Relaxed structures: amorphous SiO2/HfO2 with an oxide layer of 50% Ca and 50% Li

Each slab has the added oxide between SiO2 below and HfO2 above. Learned potentials melted, quenched and relaxed it. DFT then relaxed only its middle, for up to 12 steps.

A slab (Ca4Hf24Li4O102Si24), relaxed in r2SCAN:
158
Lattice="10.5 0 0 0 10.5 0 0 0 28" pbc="T T F"
O 0.204 5.249 5.42
O 2.096 7.242 5.553
O 9.776 2.42 5.674
O 7.091 1.838 5.82
O 10 7.893 5.775
O 7.37 8.236 5.758
O 4.869 7.239 5.889
O 8.949 10.359 5.884
Si 0.604 6.722 6.04
Si 8.625 1.405 6.306
Si 10.411 3.842 6.256
O 4.255 3.054 6.425
Si 3.409 7.758 6.398
Si 8.78 8.806 6.356
O 3.461 9.398 6.422
Si 6.324 7.329 6.61
Si 5.748 2.313 6.707
O 1.421 3.504 6.839
O 7.015 5.874 6.8
O 5.224 0.851 7.229
O 9.135 4.276 7.169
Si 2.862 2.906 7.346
O 2.651 1.291 7.416
Si 3.783 0.12 7.453
O 6.499 3.457 7.579
Si 7.624 4.631 7.624
O 0.657 6.54 7.657
O 8.755 1.414 7.949
O 3.221 7.095 7.876
O 8.639 8.682 8.005
O 6.136 8.044 8.074
Si 1.826 6.92 8.699
O 3.176 3.6 8.805
O 3.758 9.966 8.914
Si 7.291 8.768 8.964
O 7.843 4.937 9.187
O 7.026 10.352 9.212
Si 8.211 1.014 9.444
O 1.702 8.345 9.498
O 5.161 2.006 9.727
O 1.58 5.816 9.866
Si 4.277 3.256 10.021
Si 3.08 9.072 10.037
O 7.974 2.478 10.126
O 5.158 4.662 10.333
Si 8.384 4.017 10.367
O 7.053 8.083 10.409
O 4.211 7.996 10.501
O 9.086 0.243 10.586
Li 5.418 0.525 10.731
O 9.976 4.197 10.681
Si 0.38 5.613 10.978
Li 0.185 8.454 11.007
O 9.861 6.836 11.1
O 2.565 10.09 11.136
Si 5.631 8.099 11.305
O 3.607 3.002 11.543
O 7.599 4.67 11.646
Si 6.006 5.085 11.632
O 5.906 6.653 12.043
O 5.628 9.377 12.225
Si 9.228 0.302 12.273
O 0.369 0.434 12.34
O 1.06 5.289 12.405
Si 1.722 10.045 12.532
O 1.237 8.505 12.786
O 8.547 1.65 12.893
Si 4.432 3.013 12.933
O 5.497 4.285 12.94
Ca 8.297 7.286 12.872
O 8.759 9.472 13.021
Ca 10.101 3.396 13.072
O 5.408 1.791 13.372
O 2.738 0.265 13.536
Hf 1.212 6.708 13.954
O 1.199 2.388 14.112
O 3.542 3.571 14.144
O 3.325 7.113 14.159
Ca 5.13 10.143 14.301
O 9.754 6.441 14.398
Hf 7.165 2.358 14.52
O 8.594 3.738 14.702
Si 2.078 3.498 14.845
O 7.011 6.313 14.924
O 1.556 4.971 15.025
Ca 4.88 5.474 15.075
Li 9.057 10.043 15.127
Hf 2.016 0.708 15.41
O 7.4 0.682 15.479
O 3.335 9.492 15.523
Si 3.099 7.907 15.589
O 0.214 0.265 15.75
Hf 8.494 5.498 15.768
O 6.003 3.302 15.859
O 1.534 7.548 15.871
O 2.375 2.645 16.207
O 4.22 7.196 16.534
O 5.335 0.079 17.014
Li 0.801 6.211 17.135
O 3.97 4.656 17.208
O 8.948 9.585 17.185
O 9.245 6.681 17.318
O 2.171 0.301 17.417
O 0.328 4.26 17.367
O 7.891 4.276 17.483
Hf 7.255 0.31 17.573
Hf 0.162 0.254 17.84
O 9.012 1.539 17.804
Hf 5.657 3.655 17.849
Hf 2.367 3.625 18.032
Hf 9.436 3.394 18.335
Hf 3.931 0.121 18.357
O 3.875 2.313 18.415
Hf 3.991 6.684 18.452
Hf 8.991 8.103 18.534
O 3.649 8.69 18.65
O 6.544 1.954 18.668
O 0.904 2.117 18.728
O 2.178 5.624 18.71
O 5.818 5.572 18.698
O 0.4 8.957 18.709
O 7.076 9.048 18.723
O 4.976 0.263 20.3
O 10.228 0.264 20.299
O 4.976 3.763 20.301
O 10.227 3.762 20.296
O 4.977 7.262 20.298
O 10.226 7.268 20.298
O 2.256 0.267 20.493
O 7.505 0.26 20.498
O 2.255 3.766 20.495
O 7.503 3.759 20.495
O 2.254 7.268 20.49
O 7.504 7.264 20.496
Hf 1.141 2.016 20.781
Hf 6.39 2.01 20.785
Hf 1.141 5.517 20.778
Hf 6.391 5.511 20.783
Hf 1.138 9.017 20.779
Hf 6.39 9.012 20.784
Hf 3.724 0.264 21.885
Hf 8.978 0.262 21.886
Hf 3.727 3.765 21.886
Hf 8.978 3.761 21.882
Hf 3.724 7.266 21.881
Hf 8.977 7.265 21.884
O 2.579 2.017 22.31
O 5.021 2.013 22.258
O 7.831 2.013 22.312
O 10.272 2.016 22.255
O 2.581 5.517 22.305
O 5.023 5.516 22.258
O 7.833 5.511 22.307
O 10.273 5.517 22.252
O 2.574 9.017 22.309
O 5.015 9.012 22.252
O 7.826 9.013 22.317
O 10.268 9.017 22.254

A slab (Ca4Hf24Li4O102Si24), relaxed in r2SCAN:
158
Lattice="10.5 0 0 0 10.5 0 0 0 28" pbc="T T F"
O 7.592 0.254 5.301
O 5.003 0.852 5.291
O 8.409 8.034 5.306
O 10.147 10.115 5.527
O 2.281 0.068 5.577
O 4.732 4.597 5.741
O 7.334 5.437 5.678
O 6.743 2.852 5.846
Si 8.635 9.6 5.828
Si 6.46 1.243 5.961
O 3.147 2.494 6.044
O 2.041 4.934 6.014
Si 3.574 0.929 6.089
O 9.927 5.965 6.111
Si 8.407 6.592 6.137
Si 6.264 4.363 6.296
Si 3.355 4.049 6.429
Si 0.918 10.482 6.475
Si 0.693 5.272 6.882
O 0.814 1.424 7.198
O 8.428 9.501 7.438
O 0.218 3.897 7.547
O 3.861 0.274 7.565
O 6.341 0.931 7.554
O 7.872 6.981 7.629
O 5.873 8.886 7.745
O 0.94 9.397 7.679
O 6.105 4.55 7.928
O 3.555 4.084 8.055
O 1.153 6.205 8.11
Si 7.405 8.448 8.133
Si 5.293 10.36 8.206
Si 0.314 2.493 8.288
O 9.287 2.164 8.681
Si 4.897 4.13 8.968
Si 0.746 9.393 9.305
O 1.309 2.691 9.529
O 4.705 2.642 9.713
Si 1.417 6.474 9.667
O 7.561 8.269 9.752
O 5.501 10.428 9.805
O 1.533 0.139 9.931
O 1.436 8.071 9.862
O 9.732 9.557 9.9
O 2.777 5.833 10.14
O 5.039 5.173 10.183
O 7.448 1.783 10.344
Si 8.936 2.375 10.267
Si 1.308 1.538 10.669
O 0.239 5.915 10.68
O 8.824 3.901 10.776
Si 8.515 9.032 10.842
Si 6.437 0.673 10.909
Li 8.726 6.253 10.868
O 10.202 1.672 11.196
Si 4.176 2.384 11.25
Si 3.686 5.306 11.429
O 2.673 1.747 11.504
O 7.552 10.15 11.544
Li 6.054 5.967 11.606
O 5.34 1.38 11.9
O 9.007 7.963 11.938
O 4.168 3.778 12.002
Si 0.697 5.67 12.273
Si 8.576 4.232 12.414
O 2.163 5.048 12.382
O 7.66 5.544 12.418
O 4.397 6.393 12.364
O 10.091 4.676 12.918
O 0.74 7.121 12.985
O 8.064 2.938 13.168
O 10.477 9.726 13.222
Li 4.608 7.97 13.342
Si 10.036 8.212 13.313
Ca 9.193 0.984 13.527
O 6.287 8.527 13.836
Ca 6.018 2.362 14.259
Ca 3.245 5.661 14.4
O 7.402 0.387 14.489
Ca 7.271 6.588 14.618
O 9.354 7.672 14.663
O 4.878 0.333 14.813
Si 6.213 9.834 14.768
O 4.848 4.189 14.853
O 3.783 7.725 14.963
Li 2.551 9.164 15.196
O 6.077 9.269 16.355
O 0.613 5.806 16.526
O 5.935 6.074 16.481
O 0.739 9.463 16.464
O 0.641 2.381 16.596
O 5.957 2.357 16.55
O 8.691 2.372 16.636
O 8.582 5.845 16.561
O 3.435 2.373 16.663
O 3.377 5.774 16.695
Hf 4.731 4.114 16.824
Hf 4.547 7.604 16.825
Hf 9.919 7.643 16.812
O 8.752 9.438 16.77
O 3.462 9.494 16.812
Hf 4.641 0.717 16.92
Hf 9.955 4.118 17.04
Hf 9.976 0.64 17.097
Hf 7.291 2.389 18.123
Hf 7.235 5.961 18.13
Hf 2.069 2.407 18.162
Hf 1.991 5.865 18.157
Hf 2.006 9.386 18.184
Hf 7.288 9.356 18.166
O 6.149 0.576 18.299
O 6.195 4.181 18.279
O 0.859 7.647 18.267
O 6.111 7.712 18.378
O 0.874 0.626 18.486
O 0.858 4.13 18.455
O 8.68 7.586 18.54
O 3.392 0.704 18.632
O 8.665 0.688 18.645
O 3.386 4.106 18.604
O 8.682 4.141 18.606
O 3.357 7.601 18.562
O 2.254 2.391 20.273
O 7.503 2.394 20.284
O 2.251 5.895 20.277
O 7.498 5.896 20.29
O 2.249 9.386 20.273
O 7.497 9.389 20.286
O 4.783 2.39 20.474
O 10.03 2.392 20.479
O 4.781 5.89 20.471
O 10.027 5.892 20.478
O 4.778 9.387 20.479
O 10.026 9.387 20.482
Hf 3.669 0.638 20.756
Hf 8.917 0.639 20.768
Hf 3.667 4.139 20.756
Hf 8.915 4.14 20.771
Hf 3.664 7.638 20.759
Hf 8.911 7.64 20.773
Hf 1.007 2.388 21.862
Hf 6.252 2.388 21.868
Hf 1.002 5.888 21.864
Hf 6.247 5.889 21.871
Hf 1.006 9.386 21.863
Hf 6.251 9.387 21.871
O 2.3 0.636 22.227
O 7.547 0.641 22.239
O 2.3 4.135 22.23
O 7.547 4.136 22.245
O 2.3 7.641 22.237
O 5.105 0.64 22.29
O 10.36 0.64 22.291
O 5.104 4.142 22.288
O 10.359 4.142 22.292
O 5.104 7.636 22.29
O 7.547 7.644 22.251
O 10.358 7.636 22.295

A slab (Ca4Hf24Li4O102Si24), relaxed in r2SCAN:
158
Lattice="10.5 0 0 0 10.5 0 0 0 28" pbc="T T F"
O 1.678 7.81 5.204
O 2.26 10.498 5.436
O 1.025 2.388 5.646
O 1.518 5.007 5.701
O 9.948 6.637 5.669
O 4.038 8.484 5.856
O 7.526 5.428 5.975
Si 1.042 6.544 5.985
Si 2.509 8.99 5.962
Si 2.102 1.363 6.312
O 3.497 2.172 6.301
O 5.216 6.1 6.336
O 5.747 3.474 6.376
Si 0.705 3.779 6.421
O 9.637 4.157 6.394
O 5.687 0.768 6.462
Si 9.001 5.64 6.523
Si 6.244 4.941 6.822
Si 4.978 2.168 6.916
Si 4.938 7.596 6.864
O 6.199 8.6 7.136
O 2.074 9.091 7.514
O 1.365 6.654 7.584
Si 6.011 10.142 7.603
O 1.629 1.094 7.86
O 0.963 3.523 8.023
O 8.922 6.267 8.015
O 4.189 7.248 8.232
O 7.383 0.137 8.271
O 9.574 1.588 8.32
O 6.573 4.87 8.429
Si 1.471 7.997 8.51
O 4.911 2.234 8.559
O 4.709 10.22 8.629
Si 0.591 2.062 8.663
O 10.448 8.305 8.937
Si 8.236 1.189 9.139
Si 9.064 7.444 9.189
O 7.351 2.499 9.434
O 7.673 8.314 9.431
Si 4.884 0.906 9.733
Si 6.889 4.008 9.796
Si 3.963 7.411 9.799
O 2.4 7.922 9.863
O 0.823 1.854 10.247
O 6.23 0.134 10.499
O 8.945 0.572 10.496
O 4.036 5.98 10.462
O 5.11 8.312 10.487
Si 6.595 9.006 10.508
O 8.178 4.6 10.572
Li 2.649 2.482 10.666
O 9.416 6.857 10.66
O 3.776 1.089 10.835
O 5.605 3.982 10.819
Si 10.376 0.844 11.245
O 0.338 4.869 11.293
Si 9.279 5.425 11.441
Si 4.411 4.859 11.547
O 2.926 4.063 11.626
O 0.707 10.053 11.663
O 7.255 8.542 11.89
Si 1.575 4.778 12.357
O 10.133 1.847 12.489
Ca 2.73 10.376 12.709
Ca 0.3 7.998 12.788
O 8.868 5.698 12.94
O 4.901 5.474 12.952
O 2.118 6.09 13.079
Si 7.402 8.857 13.442
O 1.016 3.86 13.566
Si 0.501 2.348 13.769
O 6.521 10.167 13.763
O 8.96 8.911 13.892
O 1.872 1.492 13.962
Ca 6.958 5.455 14.107
O 4.056 3.289 14.169
O 1.662 9.019 14.286
O 6.87 7.691 14.457
Hf 3.628 5.168 14.717
O 10.051 2.173 15.039
Si 6.272 0.302 15.254
O 4.675 0.535 15.311
Li 0.62 0.335 15.365
O 7.211 1.566 15.418
Hf 3.366 2.094 15.551
O 2.888 6.805 15.672
O 5.317 5.557 15.793
O 10.346 6.899 15.816
Hf 8.64 7.97 15.781
Ca 4.809 7.933 16.04
Hf 1.54 8.178 16.065
O 2.767 4.027 16.301
O 8.021 6.026 16.275
O 10.154 9.472 16.349
O 2.074 0.82 16.442
Hf 8.609 2.551 16.434
O 6.683 9.635 16.381
O 9.904 4.056 17.154
O 3.025 8.975 17.279
O 7.064 3.493 17.351
O 4.112 2.184 17.622
Hf 6.534 5.42 17.61
Hf 9.853 6.056 17.75
O 9.492 1.54 17.837
O 8.589 7.97 17.838
O 5.871 7.387 17.94
Hf 2.983 0.379 18.11
O 0.675 7.646 18.165
Hf 3.088 3.858 18.28
Hf 10.006 9.437 18.345
Hf 6.565 9.149 18.45
O 1.822 2.269 18.695
Li 5.995 2.735 18.75
Hf 0.052 2.978 18.729
O 4.802 4.82 18.797
O 1.185 4.872 18.844
O 8.276 5.447 18.904
Li 2.445 8.025 18.933
O 4.93 10.282 18.864
O 1.256 10.25 18.979
O 8.21 10.208 18.984
O 3.038 3.734 20.565
O 6.54 3.735 20.567
O 10.04 3.736 20.569
O 3.039 8.985 20.554
O 6.537 8.987 20.555
O 10.04 8.99 20.553
O 3.038 1.011 20.749
O 10.04 6.261 20.749
O 6.539 1.011 20.753
O 10.039 1.016 20.75
O 3.039 6.258 20.76
O 6.54 6.259 20.758
Hf 1.288 5.144 21.049
Hf 1.288 10.396 21.036
Hf 4.788 10.395 21.035
Hf 8.289 10.398 21.035
Hf 4.789 5.145 21.05
Hf 8.29 5.144 21.051
Hf 3.039 2.477 22.145
Hf 6.539 2.477 22.147
Hf 10.039 2.477 22.148
Hf 3.039 7.733 22.141
Hf 6.54 7.733 22.141
Hf 10.04 7.732 22.136
O 1.29 3.77 22.521
O 4.788 3.77 22.52
O 8.288 3.77 22.523
O 1.288 9.023 22.507
O 4.787 9.024 22.508
O 8.286 9.023 22.504
O 1.289 1.327 22.567
O 4.787 1.328 22.565
O 8.289 1.328 22.569
O 1.284 6.583 22.571
O 4.79 6.583 22.574
O 8.293 6.584 22.571

A slab (Ca4Hf24Li4O102Si24), relaxed in r2SCAN:
158
Lattice="10.5 0 0 0 10.5 0 0 0 28" pbc="T T F"
O 0.426 2.668 5.138
O 5.72 2.302 5.203
O 3.056 2.138 5.26
O 8.345 2.953 5.29
O 6.562 4.777 5.768
Si 6.883 3.196 5.898
Si 9.728 3.36 5.998
Si 4.426 1.811 6.051
Si 1.737 2.535 6.093
O 10.031 4.957 6.123
O 4.343 6.039 6.092
O 3.531 8.483 6.171
O 1.696 6.511 6.271
O 4.562 0.267 6.427
Si 3.181 6.99 6.673
Si 5.746 5.693 6.817
O 1.871 3.975 6.862
Si 0.891 5.282 6.963
O 1.403 1.349 7.17
O 6.633 6.939 7.305
Si 4.098 9.515 7.294
O 4.299 2.592 7.474
O 6.863 2.815 7.493
O 9.836 2.84 7.552
O 9.449 0.381 8.027
Si 0.095 1.511 8.125
O 5.412 4.876 8.178
O 5.341 8.984 8.183
Si 5.512 3.273 8.293
O 3.284 7.019 8.307
O 7.892 8.933 8.355
O 2.936 9.624 8.445
O 0.522 5.616 8.502
Si 6.588 8.017 8.509
Si 2.721 8.216 9.295
Si 8.56 10.131 9.266
O 0.706 1.722 9.579
O 5.579 2.879 9.819
O 1.302 7.683 9.845
Si 0.737 6.144 9.994
O 6.423 7.369 9.955
O 7.494 0.368 10.169
O 9.698 9.529 10.382
Li 3.519 0.18 10.479
O 3.633 8.58 10.581
O 9.778 5.974 10.66
O 1.864 5.329 10.847
Li 4.176 5.572 10.857
Si 0.739 1.636 11.159
Si 4.976 2.681 11.292
O 3.689 3.711 11.293
Si 6.561 7.183 11.537
O 1.939 0.598 11.576
O 4.609 1.173 11.575
O 0.985 3.1 11.737
O 6.014 5.662 11.709
O 9.908 1.151 11.907
Si 2.219 4.137 11.929
Si 9.645 10.013 11.945
O 8.054 7.204 12.133
Si 3.928 8.165 12.144
Si 9.162 5.998 12.158
O 5.594 8.321 12.244
Ca 6.452 0.205 12.42
O 6.098 3.161 12.385
O 3.578 6.697 12.448
O 8.278 4.696 12.588
O 8.363 9.699 12.805
Si 6.649 4.637 12.877
O 0.451 9.509 12.914
O 3.198 9.3 13.022
O 10.454 6.329 13.061
Si 1.906 10.298 13.064
O 2.347 4.223 13.49
O 2.078 0.817 14.287
O 6.103 5.098 14.277
Ca 3.887 5.549 14.333
Ca 0.347 2.619 14.426
Li 4.077 1.375 14.603
Si 0.259 6.065 14.663
O 5.893 0.831 14.79
Ca 9.129 9.197 14.84
Li 7.558 1.761 14.916
O 9.306 1.038 14.984
O 9.926 4.725 15.051
O 1.819 6.231 15.119
O 9.975 7.209 15.509
O 3.933 1.935 16.533
O 0.658 2.134 16.636
O 4.179 7.153 16.61
O 7.756 9.852 16.648
O 4.046 4.668 16.663
O 7.444 7.129 16.666
O 3.956 9.948 16.707
O 0.523 9.969 16.715
Hf 5.752 0.733 16.799
O 7.521 1.892 16.779
O 7.452 4.601 16.764
Hf 9.103 5.818 16.885
Hf 2.272 0.757 17.035
Hf 9.323 0.872 16.986
Hf 2.442 5.941 17.085
Hf 5.829 5.96 17.11
O 0.6 5.122 17.204
Hf 4.038 3.274 18.217
O 9.434 7.463 18.186
O 2.175 7.554 18.204
Hf 4.09 8.607 18.169
Hf 7.572 8.569 18.195
Hf 7.502 3.281 18.295
Hf 0.571 3.424 18.301
Hf 0.48 8.732 18.312
O 5.71 2.155 18.4
O 2.296 2.181 18.509
O 9.356 2.275 18.464
O 5.796 7.423 18.542
O 5.837 9.929 18.549
O 5.759 4.705 18.719
O 9.164 4.74 18.711
O 2.285 10.027 18.704
O 9.302 9.999 18.727
O 2.459 4.715 18.751
O 0.547 3.579 20.381
O 4.049 3.58 20.378
O 7.557 3.577 20.382
O 0.546 8.831 20.371
O 4.048 8.832 20.371
O 7.552 8.826 20.373
O 0.546 0.858 20.565
O 4.051 0.858 20.567
O 7.55 0.854 20.562
O 0.545 6.105 20.573
O 4.046 6.104 20.575
O 7.549 6.104 20.574
Hf 2.294 4.99 20.864
Hf 5.797 4.992 20.865
Hf 9.297 4.987 20.868
Hf 2.296 10.243 20.851
Hf 5.799 10.241 20.855
Hf 9.298 10.237 20.851
Hf 0.547 2.322 21.961
Hf 4.05 2.326 21.96
Hf 7.55 2.32 21.96
Hf 0.545 7.579 21.957
Hf 4.045 7.58 21.958
Hf 7.548 7.577 21.96
O 2.299 3.617 22.335
O 5.797 3.618 22.335
O 9.298 3.614 22.343
O 2.294 8.871 22.323
O 5.793 8.872 22.329
O 9.297 8.869 22.329
O 2.297 1.176 22.38
O 5.802 1.176 22.383
O 9.296 1.171 22.381
O 2.294 6.43 22.388
O 5.797 6.432 22.387
O 9.295 6.428 22.39

A slab (Ca4Hf24Li4O102Si24), relaxed in r2SCAN:
158
Lattice="10.5 0 0 0 10.5 0 0 0 28" pbc="T T F"
O 8.34 2.939 5.234
O 9.342 5.638 5.474
O 2.795 9.296 5.665
O 4.373 0.968 5.822
O 0.444 3.66 5.833
O 0.24 7.899 5.798
Si 9.357 4.074 5.92
O 2.63 5.498 5.939
O 7.881 7.636 6.195
O 5.598 9.187 6.245
Si 9.432 7.019 6.341
O 2.979 3.093 6.439
O 5.832 3.13 6.363
Si 4.148 9.952 6.37
O 5.072 6.774 6.532
Si 1.552 8.604 6.537
Si 7.42 2.819 6.643
Si 1.805 4.212 6.564
Si 4.413 2.364 6.671
Si 6.339 7.835 6.809
Si 3.541 6.37 6.987
O 8.438 3.956 7.319
O 2.469 7.542 7.402
O 0.802 9.751 7.401
O 7.462 1.465 7.576
O 9.897 6.681 7.882
O 1.189 4.68 8.021
O 3.784 10.035 7.962
O 4.423 2.023 8.259
O 3.766 5.393 8.262
O 6.7 7.83 8.386
Si 0.62 0.262 8.64
O 9.77 1.144 8.627
O 1.883 1.278 8.641
Si 3.447 0.871 8.824
Si 0.252 5.694 8.882
Si 8.202 1.289 9.03
O 7.666 5.536 9.714
O 7.635 0.036 9.838
O 7.989 2.72 9.843
O 9.996 4.59 9.785
Si 6.843 6.936 9.755
Si 4.067 5.446 9.883
O 0.832 6.82 9.86
O 0.72 9.94 10.007
O 5.369 6.373 10.162
Si 8.515 4.24 10.316
O 3.694 0.563 10.362
O 4.073 3.958 10.54
O 5.335 9.134 10.474
O 7.584 8.018 10.793
Si 6.789 9.538 10.818
O 3.06 6.263 10.873
Li 4.135 8.027 11.176
Si 1.598 6.866 11.275
O 2.05 8.423 11.597
Si 1.038 9.734 11.568
Si 3.569 0.568 11.945
O 8.471 4.151 11.91
Li 9.063 8.117 12.008
Li 7.016 3.059 12.235
Si 3.987 3.575 12.152
O 1.961 0.442 12.25
O 10.193 9.519 12.336
O 6.891 10.302 12.304
O 4.183 1.97 12.4
O 0.796 6.242 12.481
O 5.434 4.097 12.721
O 4.301 9.987 12.922
O 2.704 3.966 12.98
Si 5.847 9.944 13.525
Ca 9.518 5.311 13.557
O 6.996 5.863 13.653
O 8.751 7.605 13.789
O 6.133 8.393 13.856
Si 5.615 5.067 14.05
Ca 1.633 2.372 14.291
O 4.405 6.036 14.289
Si 7.271 7.325 14.318
Ca 2.226 5.833 14.355
Ca 10.123 9.236 14.522
O 5.952 0.361 14.845
O 0.575 4.225 14.997
O 0.683 0.578 15.15
O 1.269 7.803 15.143
O 6.065 4.079 15.254
Li 2.699 9.085 15.398
O 7.165 7.198 15.914
O 4.465 2.314 16.847
O 1.863 2.381 16.769
O 2.077 5.795 16.787
O 4.46 9.253 16.787
Hf 5.623 0.577 16.86
O 9.952 5.939 16.93
O 9.818 9.226 16.863
O 9.833 2.468 16.96
Hf 0.704 4.156 16.999
O 1.847 9.475 17.039
Hf 0.621 0.686 17.088
Hf 0.848 7.573 17.055
Hf 5.789 3.886 17.181
O 4.972 5.863 17.217
Hf 5.864 7.766 17.324
O 6.941 2.003 17.49
O 6.944 9.696 17.531
O 7.506 4.377 18.116
Hf 3.16 2.358 18.458
Hf 8.61 2.54 18.455
Hf 3.324 5.82 18.452
Hf 8.743 5.917 18.505
Hf 8.648 9.217 18.458
Hf 3.211 9.415 18.517
O 2.125 4.119 18.635
O 7.426 7.446 18.582
O 2.202 7.555 18.617
O 4.625 0.561 18.826
O 9.553 0.613 18.814
O 2.011 0.703 18.759
O 4.648 3.995 18.944
O 9.915 4.159 18.943
O 9.969 7.636 18.953
O 4.658 7.731 18.997
O 3.478 2.371 20.606
O 8.73 2.37 20.596
O 3.48 5.87 20.608
O 8.731 5.87 20.596
O 3.478 9.372 20.607
O 8.729 9.372 20.597
O 0.757 2.368 20.797
O 6.004 2.366 20.802
O 0.758 5.868 20.795
O 6.005 5.865 20.8
O 0.756 9.366 20.798
O 6.004 9.366 20.802
Hf 4.891 0.617 21.094
Hf 10.143 0.617 21.082
Hf 4.891 4.116 21.093
Hf 10.143 4.117 21.081
Hf 4.893 7.616 21.092
Hf 10.144 7.616 21.081
Hf 2.226 2.366 22.189
Hf 7.48 2.365 22.183
Hf 2.226 5.866 22.189
Hf 7.48 5.865 22.182
Hf 2.226 9.365 22.189
Hf 7.48 9.365 22.184
O 1.08 0.616 22.609
O 3.521 0.62 22.566
O 6.334 0.615 22.615
O 8.773 0.619 22.554
O 1.079 4.117 22.611
O 3.52 4.117 22.565
O 6.333 4.116 22.614
O 8.773 4.118 22.552
O 1.079 7.615 22.611
O 3.521 7.619 22.563
O 6.333 7.615 22.614
O 8.772 7.618 22.551

A slab (Ca4Hf24Li4O102Si24), relaxed in r2SCAN:
158
Lattice="10.5 0 0 0 10.5 0 0 0 28" pbc="T T F"
O 9.453 3.037 5.345
O 6.88 1.986 5.355
O 0.9 5.006 5.449
O 8.8 5.603 5.569
O 7.811 8.13 5.59
O 8.746 0.333 5.728
O 3.539 5.602 5.746
O 6.226 5.941 5.848
Si 8.409 1.913 5.931
O 4.389 0.881 6.008
Si 9.922 4.499 5.965
O 1.839 7.519 5.959
O 4.967 3.49 6.054
Si 2.026 5.938 6.212
Si 7.684 6.596 6.192
Si 5.539 1.998 6.278
O 10.185 8.838 6.278
Si 8.664 9.329 6.338
O 2.057 10.131 6.26
Si 4.941 5.082 6.365
Si 1.22 8.806 6.702
Si 3.386 0.126 7.049
O 8.416 2.32 7.502
O 10.035 4.465 7.594
O 3.985 9.291 7.735
O 5.978 1.661 7.824
O 1.813 5.718 7.813
O 7.998 6.759 7.806
O 8.048 9.364 7.859
O 4.933 5.23 7.968
O 3.024 1.074 8.293
O 1.264 8.725 8.323
O 1.68 3.224 8.391
Si 0.859 4.606 8.508
O 5.887 7.891 8.517
Si 7.259 2.281 8.617
Si 7.469 8.053 8.658
Si 4.512 8.521 9.036
Si 2.854 2.404 9.159
O 6.847 3.786 9.166
Si 5.3 4.347 9.245
O 4.275 3.135 9.269
O 3.561 7.294 9.506
Si 0.618 9.269 9.717
O 9.704 10.046 9.654
O 7.818 1.448 9.862
O 0.264 4.941 10
Li 8.454 5.138 10.084
O 7.899 8.007 10.187
O 4.839 9.342 10.43
O 5.123 5.325 10.489
O 1.631 10.238 10.518
O 0.43 7.93 10.605
Si 9.07 0.715 10.664
O 10.369 1.724 10.719
O 2.472 2.141 10.685
Si 3.837 6.272 10.748
O 2.556 5.374 11.03
Si 1.305 1.168 11.268
Si 1.036 5.027 11.486
O 7.8 5.911 11.723
Si 7.791 7.493 11.732
Si 4.892 8.706 11.928
O 4.273 7.198 11.989
O 8.646 0.289 12.111
Si 0.194 7.761 12.192
O 0.885 3.72 12.336
O 0.395 6.182 12.424
O 6.481 8.372 12.394
O 9.113 8.068 12.547
O 1.47 1.073 12.848
O 1.239 8.633 13.046
O 3.968 9.471 13.009
O 5.584 4.237 13.424
Li 8.03 9.661 13.37
Ca 7.68 4.529 13.612
Hf 1.989 2.867 13.839
Si 2.648 8.88 13.922
O 2.919 4.567 14.395
Ca 5.356 7.077 14.546
O 3.165 7.551 14.607
Ca 10.442 0.329 14.882
O 7.512 6.273 14.906
Hf 4.768 3.833 15.071
O 8.481 9.354 15.146
O 2.197 9.892 15.077
O 3.441 2.209 15.194
O 0.718 2.49 15.172
Li 8.929 7.527 15.343
O 6.756 3.644 15.883
Ca 2.353 6.041 16.1
O 4.961 5.518 16.161
O 0.643 7.881 16.6
O 6.038 8.11 16.557
O 8.977 1.028 16.652
O 6.419 0.772 16.846
Hf 7.087 5.794 16.812
Hf 2.121 2.385 16.895
Hf 7.592 9.528 16.886
O 1.151 0.595 16.971
O 1.363 4.224 17.036
Hf 2.162 9.19 17.066
Hf 7.678 2.481 17.279
O 8.449 7.331 17.272
O 8.624 4.526 17.363
O 3.195 7.484 17.629
O 3.877 2.429 17.854
O 3.841 9.918 17.882
Hf 10.103 7.795 18.323
Hf 5.005 7.908 18.298
Hf 10.163 0.757 18.375
Hf 5.084 0.878 18.36
Hf 10.354 4.168 18.382
O 8.982 9.589 18.382
O 9.1 2.47 18.727
Li 4.875 3.944 18.669
O 6.108 6.178 18.651
O 1.082 2.433 18.799
O 6.351 2.537 18.813
O 0.505 6.037 18.837
O 1.01 9.397 18.811
O 6.236 9.531 18.843
O 5.034 0.775 20.484
O 10.283 0.773 20.48
O 5.032 4.273 20.484
O 10.282 4.268 20.476
O 5.032 7.773 20.483
O 10.28 7.772 20.476
O 2.313 0.772 20.675
O 7.563 0.777 20.678
O 2.312 4.274 20.671
O 7.561 4.275 20.678
O 2.312 7.773 20.676
O 7.562 7.776 20.683
Hf 1.198 2.522 20.957
Hf 6.447 2.526 20.967
Hf 1.2 6.021 20.958
Hf 6.45 6.025 20.968
Hf 1.2 9.523 20.96
Hf 6.45 9.527 20.966
Hf 3.785 0.772 22.067
Hf 9.037 0.775 22.067
Hf 3.783 4.273 22.067
Hf 9.037 4.273 22.065
Hf 3.786 7.772 22.068
Hf 9.039 7.773 22.068
O 5.083 2.523 22.444
O 10.335 2.524 22.436
O 5.084 6.024 22.442
O 10.335 6.021 22.433
O 5.083 9.522 22.439
O 10.335 9.518 22.436
O 2.64 2.525 22.483
O 7.892 2.526 22.492
O 2.64 6.022 22.488
O 7.894 6.024 22.494
O 2.641 9.524 22.489
O 7.893 9.529 22.493
